Relaxed structures from a DFT study of F on O's site in amorphous InGaZnO4 (cooled at 270 K/ps)

They can include metastable forms and reference structures, such as a clean host or a free molecule. Learned potentials proposed many of the starting structures, and made any amorphous part.

A periodic cell (24 Ga, 24 In, 96 O and 24 Zn atoms), relaxed in r2SCAN:
168
Lattice="12.9055 0 0 0 12.9055 0 0 0 12.9055" pbc="T T T"
Zn 11.73 2.098 0.063
Ga 3.941 2.783 0.208
O 0.446 1.038 0.332
O 6.138 9.714 0.337
Zn 11.129 11.085 0.303
In 10.162 7.618 0.391
O 2.928 9.878 0.592
O 10.806 5.625 0.705
In 3.795 6.228 0.698
Zn 1.415 11.236 0.704
In 0.418 6.999 0.849
O 0.988 4.936 0.942
O 5.497 12.514 0.872
O 7.934 3.944 0.954
O 12.68 10.442 1.162
O 9.279 11.298 1.182
O 8.497 8.553 1.349
In 9.602 0.481 1.534
O 5.339 2.687 1.47
O 10.527 2.466 1.604
Zn 9.719 4.302 1.574
O 2.801 2.347 1.837
Ga 1.223 1.262 2.003
O 4.564 7.76 2.026
O 11.67 7.88 1.993
In 6.504 8.642 2.124
Ga 6.74 3.609 2.235
Ga 3.092 8.938 2.176
O 1.849 12.466 2.194
O 1.693 7.746 2.386
O 3.63 5.181 2.486
Zn 6.417 11.988 2.534
In 1.797 4.166 2.743
Zn 9.082 10.045 2.725
O 7.979 0.235 2.82
Zn 12.415 9.55 2.859
O 0.346 2.553 3.018
O 11.091 0.277 3.115
O 9.395 5.409 3.143
In 4.498 1.816 3.177
Zn 10.686 6.773 3.217
O 7.165 10.274 3.315
O 6.431 5.068 3.353
O 3.653 10.009 3.519
O 4.884 12.732 3.707
In 11.267 2.3 3.795
O 6.654 2.456 3.792
O 10.691 10.226 3.809
In 4.624 6.395 3.857
In 2.864 11.894 3.868
Ga 7.962 6.175 4.018
O 6.482 7.52 3.955
O 9.022 7.808 4.296
Ga 7.936 1.174 4.375
In 1.262 7.335 4.418
Ga 11.133 11.923 4.448
O 1.575 5.255 4.518
O 0.695 9.331 4.457
O 2.391 0.917 4.703
O 9.334 2.291 4.701
O 12.012 7.003 4.706
O 4.159 3.083 4.78
O 3.351 7.726 5.071
O 12.899 11.982 5.123
In 6.059 3.938 5.3
In 7.049 9.077 5.304
O 11.079 4.08 5.426
Zn 5.599 12.088 5.435
Ga 3.644 9.557 5.538
In 10.39 8.655 5.571
Ga 0.924 0.542 5.714
O 7.879 5.211 5.658
O 5.367 10.241 5.748
O 7.265 0.153 5.797
O 12.383 1.676 5.819
O 4.676 5.455 5.819
O 2.476 11 5.774
O 10.064 12.627 5.769
Zn 2.623 4.691 6.035
Ga 11.62 5.766 5.973
Ga 0.581 10.414 6.009
Zn 3.478 1.886 6.093
In 9.073 3.576 6.39
O 8.678 9.723 6.436
O 11.707 9.849 6.455
O 7.028 2.756 6.813
O 4.764 0.465 6.87
Ga 12.179 3.206 6.864
O 10.307 6.772 6.888
O 6.527 7.686 6.905
O 0.024 4.902 7.008
In 8.911 11.62 7.127
Zn 10.962 0.73 7.187
Zn 8.251 6.383 7.23
In 4.347 7.033 7.198
O 2.526 3.058 7.333
O 1.734 0.368 7.404
Ga 6.587 0.994 7.464
O 3.405 8.932 7.454
O 10.482 2.611 7.633
O 2.601 5.89 7.647
O 0.748 10.466 7.974
Ga 3.461 12.726 8.005
O 0.229 7.351 8.244
Zn 1.568 8.64 8.219
Zn 11.682 10.249 8.332
O 7.473 12.442 8.349
O 8.436 4.655 8.366
O 10.803 12.054 8.389
O 12.853 2.564 8.545
Ga 1.591 1.826 8.613
Ga 0.656 5.623 8.647
Zn 11.221 7.139 8.609
Zn 3.181 4.414 8.748
Ga 6.657 8.276 8.712
Zn 6.852 3.608 8.889
O 6.093 10.048 8.924
O 8.123 7.195 9.046
O 3.521 11.325 9.087
O 6.277 1.746 9.165
O 4.976 7.623 9.209
Ga 4.157 9.496 9.223
O 3.269 1.254 9.312
O 10.823 8.848 9.407
O 11.71 5.343 9.474
O 4.786 3.96 9.583
In 11.117 3.147 9.709
O 1.641 4.729 9.924
In 1.56 11.196 9.92
Ga 6.862 11.482 9.852
Ga 4.712 2.124 10.05
O 2.237 9.179 9.996
O 0.777 0.437 10.145
Ga 8.554 5.474 10.136
O 10.346 1.292 10.164
Zn 9.19 8.388 10.32
In 11.627 12.64 10.341
O 7.071 4.525 10.792
O 12.557 10.839 10.786
O 8.375 11.54 10.942
O 9.627 4.025 10.954
O 7.463 8.897 11.049
Zn 5.265 5.141 11.149
Zn 11.889 9.044 11.102
O 5.704 12.238 11.096
O 4.469 9.471 11.179
Zn 9.1 0.391 11.302
O 9.491 6.683 11.279
In 11.249 5.41 11.589
O 12.319 3.471 11.661
Zn 2.705 8.625 11.749
Ga 1.604 0.772 11.802
O 5.103 1.969 11.838
Ga 5.873 8.426 11.802
O 2.485 2.352 11.888
In 1.484 4.225 11.915
Zn 8.057 3.308 12.049
O 12.196 7.37 12.014
O 2.404 12.002 11.976
O 10.251 9.46 12.218
O 5.379 6.751 12.256
Ga 6.234 0.61 12.398
O 3.759 4.503 12.41
O 10.784 0.083 12.543
O 7.923 1.332 12.502
In 4.439 11.146 12.525
O 2.202 7.044 12.566
In 8.243 10.196 12.596

A periodic cell (1 F, 24 Ga, 24 In, 95 O and 24 Zn atoms, charge +1), relaxed in r2SCAN:
168
Lattice="12.9055 0 0 0 12.9055 0 0 0 12.9055" pbc="T T T"
Ga 3.905 2.787 0.209
Zn 11.944 2.584 0.344
O 6.135 9.725 0.331
O 0.35 1.127 0.436
In 10.121 7.579 0.407
Zn 11.088 10.958 0.381
O 2.909 9.864 0.559
O 10.819 5.601 0.687
In 3.818 6.234 0.701
Zn 1.391 11.201 0.709
O 7.934 3.988 0.932
In 0.388 6.961 0.87
O 5.462 12.524 0.893
O 0.94 4.887 0.96
O 12.683 10.388 1.184
O 8.468 8.516 1.345
O 9.247 11.23 1.254
O 5.351 2.702 1.421
In 9.696 0.431 1.527
Zn 9.695 4.33 1.594
O 10.543 2.501 1.662
O 2.803 2.329 1.848
O 4.551 7.777 2.016
O 11.649 7.87 1.992
Ga 1.214 1.256 2.09
In 6.491 8.649 2.121
Ga 6.743 3.626 2.207
Ga 3.074 8.948 2.168
O 1.846 12.456 2.17
O 1.687 7.742 2.365
O 3.64 5.181 2.47
Zn 6.456 11.997 2.528
O 8.02 0.254 2.791
In 1.816 4.163 2.751
Zn 9.075 9.966 2.771
Zn 12.413 9.524 2.89
O 0.325 2.585 3.033
O 11.115 0.281 3.143
In 4.547 1.803 3.123
O 9.396 5.423 3.158
Zn 10.685 6.783 3.241
O 6.434 5.078 3.332
O 7.152 10.272 3.322
O 3.637 10.024 3.504
O 4.889 12.734 3.706
O 6.673 2.461 3.755
In 4.632 6.399 3.841
O 10.699 10.217 3.834
In 11.251 2.306 3.854
In 2.864 11.91 3.859
Ga 7.955 6.186 4.016
O 6.479 7.526 3.952
O 9.021 7.838 4.278
Ga 7.939 1.173 4.358
In 1.271 7.34 4.414
O 1.588 5.274 4.503
O 0.726 9.336 4.458
Ga 11.125 11.916 4.473
O 2.343 0.927 4.67
O 4.178 3.084 4.706
O 12.023 7.003 4.71
O 9.324 2.279 4.752
O 3.368 7.743 5.058
O 12.89 11.977 5.143
In 6.066 3.935 5.272
In 7.045 9.09 5.294
Zn 5.587 12.09 5.438
O 11.046 4.083 5.461
Ga 3.639 9.579 5.523
O 7.872 5.211 5.65
In 10.385 8.658 5.583
Ga 0.898 0.549 5.715
O 5.362 10.246 5.744
O 7.245 0.162 5.789
O 12.362 1.687 5.827
O 4.688 5.46 5.795
O 2.48 11.031 5.777
O 10.074 12.619 5.808
Zn 3.521 1.867 5.999
Zn 2.67 4.758 5.999
Ga 11.624 5.767 5.975
Ga 0.596 10.414 6.013
In 9.055 3.57 6.431
O 8.673 9.724 6.438
O 11.741 9.814 6.461
O 6.995 2.758 6.819
O 4.716 0.459 6.885
Ga 12.142 3.205 6.884
O 10.297 6.773 6.874
O 6.536 7.702 6.899
O 0.039 4.883 6.989
In 4.386 7.081 7.145
In 8.865 11.624 7.125
O 2.689 3.162 7.244
Zn 8.238 6.384 7.216
Zn 10.938 0.708 7.255
O 1.704 0.464 7.41
O 3.411 8.963 7.441
Ga 6.546 0.997 7.462
O 2.615 5.984 7.605
O 10.488 2.594 7.683
O 0.764 10.463 7.99
Ga 3.389 12.744 8.022
O 0.211 7.35 8.221
Zn 1.587 8.598 8.177
O 8.416 4.646 8.349
Zn 11.691 10.228 8.323
Ga 1.721 2.092 8.423
O 10.746 11.997 8.423
O 7.44 12.457 8.351
O 12.902 2.563 8.553
Ga 0.616 5.62 8.634
Zn 11.203 7.145 8.588
Zn 3.28 4.622 8.739
Ga 6.664 8.282 8.716
Zn 6.825 3.598 8.883
O 6.077 10.055 8.921
O 8.127 7.191 9.038
O 3.482 11.344 9.119
O 6.207 1.743 9.161
O 4.981 7.626 9.194
Ga 4.162 9.491 9.212
O 3.161 1.294 9.337
O 11.705 5.334 9.441
O 10.82 8.842 9.414
O 4.782 3.978 9.601
In 11.162 3.092 9.764
O 1.668 4.72 9.852
Ga 6.849 11.484 9.856
Ga 4.648 2.139 10.041
O 2.254 9.095 9.978
In 1.564 11.08 9.956
Ga 8.563 5.46 10.112
O 10.335 1.26 10.193
Zn 9.184 8.384 10.324
F 0.534 0.494 10.384
In 11.365 12.439 10.458
O 7.082 4.518 10.776
O 12.57 10.796 10.76
O 9.648 4.019 10.94
O 8.384 11.546 10.919
O 7.458 8.917 11.034
Zn 11.885 9.001 11.103
O 5.699 12.214 11.124
Zn 5.3 5.148 11.163
O 4.452 9.46 11.18
Zn 9.008 0.447 11.321
O 9.474 6.676 11.275
In 11.247 5.449 11.548
O 12.389 3.584 11.664
Zn 2.723 8.532 11.732
O 5.003 1.929 11.826
Ga 5.88 8.437 11.795
O 2.408 2.396 11.915
In 1.557 4.367 11.885
O 2.29 12.033 11.946
Ga 1.549 0.822 11.975
Zn 8.073 3.328 12.042
O 12.219 7.351 12.01
O 10.234 9.41 12.215
O 5.382 6.763 12.253
Ga 6.179 0.628 12.41
O 3.772 4.509 12.401
O 7.852 1.377 12.495
O 2.18 6.94 12.531
In 4.448 11.122 12.543
O 10.674 12.743 12.512
In 8.245 10.21 12.596

A periodic cell (1 F, 24 Ga, 24 In, 95 O and 24 Zn atoms, charge +1), relaxed in HSE06:
168
Lattice="12.9055 0 0 0 12.9055 0 0 0 12.9055" pbc="T T T"
Ga 3.9 2.798 0.215
Zn 11.921 2.542 0.337
O 6.153 9.717 0.33
O 0.358 1.122 0.446
In 10.129 7.572 0.405
Zn 11.098 10.945 0.389
O 2.939 9.887 0.563
O 10.771 5.597 0.672
In 3.82 6.24 0.696
Zn 1.412 11.212 0.73
O 7.923 3.977 0.931
In 0.411 6.987 0.856
O 5.481 12.512 0.865
O 0.953 4.919 0.951
O 12.699 10.397 1.197
O 8.478 8.504 1.339
O 9.252 11.222 1.256
O 5.333 2.713 1.434
In 9.723 0.401 1.563
Zn 9.68 4.316 1.603
O 10.534 2.474 1.675
O 2.8 2.354 1.868
O 4.569 7.784 2.01
O 11.659 7.852 1.975
Ga 1.22 1.277 2.096
In 6.509 8.644 2.111
Ga 6.737 3.632 2.206
Ga 3.093 8.951 2.161
O 1.851 12.481 2.185
O 1.686 7.771 2.361
O 3.631 5.212 2.467
Zn 6.462 12.007 2.518
In 1.81 4.184 2.738
O 8.031 0.258 2.795
Zn 9.078 9.954 2.772
Zn 12.414 9.512 2.892
O 0.317 2.6 3.029
In 4.549 1.822 3.133
O 11.117 0.273 3.176
O 9.402 5.417 3.16
Zn 10.699 6.776 3.247
O 6.439 5.081 3.332
O 7.151 10.263 3.31
O 3.617 10.039 3.496
O 6.685 2.473 3.747
O 4.881 12.755 3.695
In 4.652 6.408 3.828
O 10.7 10.218 3.839
In 11.258 2.295 3.864
O 6.503 7.529 3.937
In 2.869 11.923 3.859
Ga 7.97 6.184 4.016
O 9.047 7.828 4.273
Ga 7.939 1.183 4.358
In 1.282 7.334 4.393
O 1.601 5.277 4.492
O 0.71 9.308 4.481
Ga 11.119 11.905 4.501
O 2.332 0.922 4.688
O 4.208 3.07 4.726
O 12.045 6.971 4.702
O 9.336 2.27 4.761
O 3.378 7.749 5.03
O 12.873 11.971 5.182
In 6.08 3.943 5.265
In 7.027 9.102 5.279
Zn 5.576 12.107 5.438
O 11.041 4.078 5.48
Ga 3.63 9.585 5.504
O 7.884 5.204 5.645
In 10.369 8.665 5.588
Ga 0.895 0.537 5.732
O 5.353 10.255 5.714
O 7.228 0.184 5.782
O 12.367 1.686 5.84
O 4.713 5.474 5.767
O 2.464 11.027 5.752
O 10.059 12.601 5.828
Zn 3.508 1.87 6.007
Zn 2.688 4.777 5.997
Ga 11.626 5.761 5.973
Ga 0.589 10.397 6.017
In 9.057 3.562 6.431
O 8.654 9.737 6.413
O 11.723 9.804 6.466
O 7.002 2.769 6.812
O 4.711 0.463 6.898
Ga 12.132 3.203 6.894
O 10.31 6.783 6.866
O 6.532 7.711 6.873
O 0.024 4.883 7.009
In 4.394 7.093 7.116
In 8.87 11.608 7.148
O 2.673 3.168 7.246
Zn 8.249 6.38 7.21
Zn 10.928 0.703 7.259
O 1.708 0.465 7.423
O 3.419 8.963 7.421
Ga 6.547 1.004 7.453
O 2.657 5.999 7.584
O 10.483 2.589 7.691
O 0.769 10.423 7.983
Ga 3.395 12.766 8.049
Zn 1.608 8.559 8.186
O 8.421 4.651 8.342
O 0.223 7.323 8.29
Zn 11.695 10.23 8.328
O 7.44 12.455 8.344
Ga 1.712 2.095 8.417
O 10.734 11.991 8.44
O 12.9 2.581 8.564
Zn 11.206 7.154 8.58
Zn 3.254 4.634 8.742
Ga 0.553 5.582 8.681
Ga 6.656 8.283 8.683
Zn 6.821 3.608 8.875
O 6.089 10.052 8.924
O 8.109 7.198 9.022
O 6.195 1.756 9.144
O 3.467 11.343 9.109
O 4.98 7.638 9.165
Ga 4.169 9.491 9.198
O 3.158 1.318 9.338
O 10.808 8.841 9.412
O 11.672 5.309 9.456
O 4.765 3.989 9.6
In 11.148 3.081 9.77
O 1.656 4.733 9.876
In 1.566 11.052 9.944
Ga 6.849 11.488 9.855
Ga 4.649 2.159 10.037
O 2.285 9.095 9.973
Ga 8.568 5.45 10.102
O 10.359 1.249 10.217
Zn 9.17 8.367 10.31
F 0.519 0.511 10.399
In 11.377 12.436 10.466
O 12.57 10.791 10.724
O 7.077 4.53 10.759
O 9.64 4.008 10.933
O 8.364 11.543 10.939
O 7.476 8.914 11.056
Zn 11.869 8.984 11.094
O 5.68 12.218 11.101
Zn 5.293 5.155 11.158
O 9.48 6.664 11.248
O 4.478 9.466 11.175
Zn 9.017 0.435 11.34
In 11.229 5.434 11.558
O 12.374 3.583 11.679
Zn 2.757 8.553 11.732
O 4.981 1.933 11.824
Ga 5.894 8.438 11.796
O 2.395 2.388 11.946
In 1.538 4.334 11.895
O 2.276 12.026 11.934
Ga 1.547 0.809 11.98
Zn 8.053 3.334 12.034
O 12.22 7.328 12.011
O 5.373 6.771 12.246
O 10.246 9.401 12.232
Ga 6.164 0.628 12.38
O 7.819 1.389 12.439
O 3.753 4.514 12.406
In 4.473 11.113 12.537
O 10.676 12.736 12.525
O 2.201 6.988 12.558
In 8.261 10.199 12.599

A periodic cell (24 Ga, 24 In, 96 O and 24 Zn atoms), relaxed in HSE06:
168
Lattice="12.9055 0 0 0 12.9055 0 0 0 12.9055" pbc="T T T"
Zn 11.719 2.074 0.074
Ga 3.936 2.792 0.211
O 0.455 1.039 0.337
O 6.154 9.71 0.339
Zn 11.131 11.076 0.327
In 10.169 7.611 0.39
O 2.952 9.895 0.595
O 10.754 5.622 0.682
In 3.802 6.234 0.692
Zn 1.434 11.248 0.727
In 0.434 7.013 0.837
O 5.513 12.503 0.845
O 0.99 4.952 0.93
O 7.925 3.939 0.95
O 12.695 10.45 1.175
O 9.274 11.282 1.196
O 8.502 8.533 1.345
O 5.326 2.701 1.478
In 9.637 0.453 1.584
O 10.526 2.452 1.64
Zn 9.706 4.29 1.585
O 2.801 2.366 1.853
Ga 1.229 1.28 2.005
O 4.576 7.767 2.023
O 11.678 7.857 1.978
In 6.517 8.637 2.112
Ga 6.736 3.618 2.231
Ga 3.104 8.94 2.168
O 1.851 12.488 2.21
O 1.685 7.773 2.38
O 3.617 5.214 2.481
Zn 6.426 11.998 2.52
In 1.792 4.183 2.727
Zn 9.082 10.019 2.728
O 7.989 0.245 2.825
Zn 12.416 9.532 2.859
O 0.342 2.567 3.014
O 9.4 5.4 3.149
O 11.099 0.272 3.153
In 4.506 1.832 3.178
Zn 10.695 6.767 3.227
O 7.16 10.263 3.304
O 6.433 5.072 3.353
O 3.626 10.022 3.512
O 4.879 12.752 3.695
In 11.274 2.293 3.805
O 6.67 2.472 3.783
In 4.64 6.403 3.846
O 10.693 10.221 3.811
O 6.505 7.523 3.938
In 2.87 11.909 3.867
Ga 7.974 6.172 4.017
O 9.05 7.796 4.289
Ga 7.936 1.187 4.377
In 1.268 7.329 4.397
O 1.581 5.258 4.502
O 0.678 9.305 4.48
Ga 11.127 11.905 4.472
O 2.378 0.913 4.714
O 9.349 2.278 4.723
O 12.029 6.975 4.704
O 4.189 3.068 4.789
O 3.355 7.731 5.049
O 12.88 11.978 5.159
In 6.069 3.946 5.292
In 7.024 9.088 5.287
Zn 5.585 12.105 5.436
O 11.071 4.076 5.455
Ga 3.629 9.565 5.521
In 10.376 8.655 5.576
Ga 0.92 0.531 5.726
O 7.89 5.204 5.654
O 5.353 10.25 5.72
O 2.458 11 5.748
O 7.247 0.174 5.791
O 12.386 1.676 5.835
O 4.692 5.468 5.793
O 10.043 12.605 5.777
Zn 2.627 4.712 6.031
Ga 11.624 5.761 5.978
Ga 0.573 10.402 6.01
Zn 3.47 1.885 6.089
In 9.074 3.568 6.396
O 8.656 9.732 6.409
O 11.688 9.84 6.455
O 7.03 2.767 6.806
O 4.759 0.469 6.885
Ga 12.166 3.203 6.881
O 10.32 6.78 6.886
O 6.511 7.697 6.873
O 0.016 4.896 7.024
In 8.907 11.606 7.135
Zn 10.95 0.727 7.167
Zn 8.257 6.381 7.223
In 4.34 7.048 7.165
O 2.53 3.07 7.331
O 1.744 0.38 7.409
O 3.401 8.938 7.434
Ga 6.586 1 7.457
O 2.627 5.9 7.634
O 10.476 2.604 7.651
O 0.746 10.442 7.967
Ga 3.464 12.749 8.031
Zn 1.578 8.623 8.233
O 0.242 7.332 8.301
Zn 11.681 10.241 8.33
O 7.477 12.44 8.341
O 8.434 4.662 8.357
O 10.791 12.048 8.384
Ga 1.604 1.854 8.586
O 12.857 2.567 8.558
Zn 11.229 7.136 8.61
Ga 0.618 5.596 8.68
Ga 6.638 8.279 8.671
Zn 3.177 4.438 8.752
Zn 6.843 3.616 8.882
O 6.105 10.048 8.93
O 8.093 7.205 9.027
O 6.265 1.754 9.149
O 3.509 11.327 9.079
O 4.963 7.641 9.173
Ga 4.157 9.501 9.213
O 3.262 1.278 9.317
O 10.809 8.842 9.405
O 11.701 5.319 9.486
O 4.781 3.968 9.585
In 11.124 3.13 9.725
O 1.637 4.726 9.937
In 1.561 11.187 9.913
Ga 6.871 11.484 9.853
Ga 4.713 2.139 10.047
O 2.257 9.19 9.997
Ga 8.559 5.459 10.123
O 0.783 0.409 10.151
O 10.395 1.274 10.213
Zn 9.168 8.369 10.298
In 11.65 12.623 10.305
O 7.071 4.532 10.779
O 12.552 10.827 10.753
O 9.625 4.01 10.938
O 8.368 11.538 10.96
O 7.481 8.896 11.075
Zn 11.866 9.029 11.098
O 5.696 12.238 11.076
Zn 5.269 5.143 11.156
O 9.499 6.669 11.239
O 4.489 9.476 11.175
Zn 9.124 0.376 11.345
In 11.232 5.399 11.591
O 12.308 3.473 11.678
Ga 1.605 0.763 11.802
O 5.077 1.964 11.836
Ga 5.887 8.434 11.807
Zn 2.731 8.642 11.751
O 2.468 2.351 11.912
In 1.466 4.202 11.919
Zn 8.047 3.311 12.042
O 12.195 7.348 12.017
O 2.411 12.001 11.977
O 10.263 9.453 12.242
O 5.374 6.763 12.252
Ga 6.223 0.61 12.369
O 7.891 1.348 12.445
O 3.753 4.507 12.416
In 4.449 11.147 12.513
O 10.77 0.091 12.605
O 2.22 7.078 12.589
In 8.258 10.185 12.602

A periodic cell (24 Ga, 24 In, 96 O and 24 Zn atoms), relaxed in r2SCAN:
168
Lattice="12.9055 0 0 0 12.9055 0 0 0 12.9055" pbc="T T T"
Ga 3.931 2.771 0.196
O 0.393 1.102 0.346
Zn 11.899 2.465 0.254
O 6.126 9.712 0.335
Zn 11.107 10.989 0.308
In 10.128 7.588 0.402
O 2.912 9.857 0.576
O 10.812 5.605 0.683
In 3.817 6.227 0.699
Zn 1.397 11.214 0.697
O 7.925 3.936 0.932
In 0.402 6.98 0.861
O 5.5 12.508 0.856
O 0.958 4.909 0.951
O 12.679 10.398 1.164
O 9.255 11.251 1.211
O 8.473 8.527 1.356
In 9.668 0.446 1.484
O 5.328 2.689 1.456
O 10.538 2.489 1.619
Zn 9.689 4.323 1.569
O 2.795 2.333 1.84
Ga 1.216 1.251 2.012
O 4.555 7.763 2.026
O 11.65 7.87 1.989
In 6.488 8.655 2.132
Ga 6.731 3.612 2.217
Ga 3.076 8.934 2.171
O 1.823 12.451 2.186
O 1.68 7.739 2.385
O 3.632 5.178 2.479
Zn 6.448 12.005 2.512
In 1.802 4.159 2.74
Zn 9.075 10.007 2.746
O 8.008 0.266 2.768
Zn 12.409 9.533 2.873
O 0.324 2.56 2.994
O 11.092 0.277 3.119
O 9.381 5.424 3.132
In 4.501 1.814 3.167
Zn 10.674 6.783 3.234
O 6.427 5.073 3.337
O 7.156 10.282 3.324
O 3.638 10.008 3.51
O 4.882 12.729 3.683
In 11.26 2.297 3.819
O 6.65 2.459 3.773
O 10.69 10.221 3.822
In 4.622 6.394 3.855
In 2.861 11.896 3.859
Ga 7.95 6.184 4.014
O 6.476 7.526 3.961
Ga 7.937 1.175 4.341
O 9.023 7.819 4.293
In 1.262 7.326 4.426
O 1.578 5.248 4.51
O 0.687 9.319 4.471
Ga 11.122 11.923 4.457
O 2.377 0.915 4.691
O 9.326 2.29 4.704
O 12.012 6.998 4.706
O 4.154 3.08 4.773
O 3.349 7.727 5.068
O 12.892 11.977 5.12
In 6.06 3.935 5.287
In 7.04 9.082 5.315
O 11.071 4.074 5.425
Zn 5.602 12.083 5.41
Ga 3.634 9.559 5.536
O 7.876 5.211 5.648
In 10.388 8.657 5.585
Ga 0.918 0.534 5.714
O 5.355 10.242 5.743
O 7.249 0.167 5.762
O 12.382 1.676 5.82
O 4.679 5.451 5.809
O 2.471 11.005 5.766
O 10.068 12.623 5.793
Zn 2.633 4.672 6.016
Ga 11.616 5.76 5.969
Ga 0.572 10.413 6.013
Zn 3.478 1.874 6.082
In 9.068 3.572 6.394
O 8.673 9.714 6.45
O 11.696 9.856 6.478
O 7.021 2.758 6.807
O 4.754 0.454 6.857
Ga 12.177 3.202 6.869
O 10.298 6.767 6.876
O 6.52 7.683 6.909
O 0.028 4.895 6.989
Zn 10.955 0.725 7.223
Zn 8.242 6.38 7.223
In 4.343 7.031 7.189
In 8.948 11.594 7.169
O 2.529 3.049 7.324
O 1.726 0.364 7.403
Ga 6.584 0.983 7.437
O 3.401 8.93 7.452
O 10.484 2.61 7.638
O 2.598 5.885 7.619
O 0.758 10.475 7.969
Ga 3.454 12.715 7.997
O 0.227 7.356 8.201
Zn 1.561 8.649 8.213
O 7.456 12.421 8.322
O 8.436 4.648 8.353
Zn 11.701 10.259 8.364
O 10.794 12.05 8.426
Ga 1.594 1.825 8.609
O 12.86 2.572 8.552
Ga 0.668 5.633 8.616
Zn 11.222 7.142 8.589
Zn 3.193 4.415 8.724
Ga 6.646 8.26 8.723
Zn 6.85 3.595 8.873
O 6.07 10.031 8.92
O 8.118 7.183 9.044
O 6.273 1.73 9.146
O 3.515 11.32 9.091
O 4.963 7.605 9.209
Ga 4.144 9.485 9.223
O 3.264 1.246 9.306
O 11.715 5.349 9.442
O 10.817 8.837 9.404
O 4.789 3.952 9.573
In 11.127 3.14 9.719
Ga 6.831 11.475 9.833
O 1.663 4.762 9.898
In 1.56 11.204 9.928
Ga 4.712 2.112 10.034
O 2.227 9.173 9.996
Ga 8.555 5.466 10.124
O 0.763 0.435 10.161
O 10.349 1.295 10.18
Zn 9.185 8.386 10.322
In 11.62 12.634 10.419
O 12.557 10.804 10.746
O 7.078 4.509 10.778
O 9.642 4.031 10.947
O 8.341 11.512 10.919
O 7.45 8.881 11.043
Zn 5.278 5.135 11.137
Zn 11.886 9.026 11.099
O 5.677 12.234 11.079
O 4.453 9.457 11.182
Zn 9.084 0.356 11.273
O 9.48 6.679 11.277
In 11.259 5.45 11.55
O 12.377 3.566 11.653
Zn 2.688 8.588 11.742
Ga 1.565 0.8 11.821
O 5.089 1.959 11.825
Ga 5.864 8.423 11.804
O 2.461 2.374 11.893
In 1.548 4.313 11.897
Zn 8.073 3.289 12.029
O 12.214 7.366 12.011
O 2.377 12.024 12
O 10.223 9.41 12.207
O 5.386 6.741 12.252
Ga 6.228 0.604 12.378
O 3.773 4.502 12.406
O 7.919 1.323 12.465
In 4.424 11.142 12.52
O 10.73 12.794 12.484
O 2.195 6.989 12.555
In 8.229 10.191 12.592
